Relaxed structures from a DFT study of gaseous TiCl3(OiPr); name: trichloro(isopropoxo)titanium

They can include metastable forms and fragments. An ion may have rearranged or come apart. Learned potentials proposed many of the starting structures.

The cation of TiCl3(OiPr) (3 C, 3 Cl, 7 H, 1 O and 1 Ti atoms, charge +1, doublet), relaxed in ωB97X-D3(BJ):
15
pbc="F F F"
Ti 1.438 -1.82 0.007
Cl -0.083 -2.656 -1.238
Cl 1.244 -2.459 2.027
Cl 3.387 -2.152 -0.767
C -0.519 1.258 -1.284
C 0.039 0.884 0.247
C -1.069 0.35 1.116
O 1.062 0.065 -0.005
H -0.929 0.323 -1.687
H -1.288 2.017 -1.086
H 0.315 1.648 -1.877
H 0.433 1.891 0.511
H -1.87 1.095 1.219
H -0.664 0.131 2.118
H -1.495 -0.577 0.7

The anion of TiCl3(OiPr) (3 C, 3 Cl, 7 H, 1 O and 1 Ti atoms, charge -1, doublet), relaxed in ωB97X-D3(BJ):
15
pbc="F F F"
Ti 0.359 -2.223 0.018
Cl -1.013 -1.985 1.886
Cl 1.948 -3.848 0.422
Cl -1.011 -2.898 -1.736
C -1.021 0.78 -0.852
C 0.432 0.777 -0.377
C 0.59 1.448 0.986
O 0.942 -0.534 -0.312
H -1.658 0.251 -0.124
H -1.395 1.812 -0.965
H -1.11 0.259 -1.818
H 1.043 1.332 -1.118
H 0.244 2.496 0.955
H 1.647 1.435 1.297
H 0.003 0.898 1.739
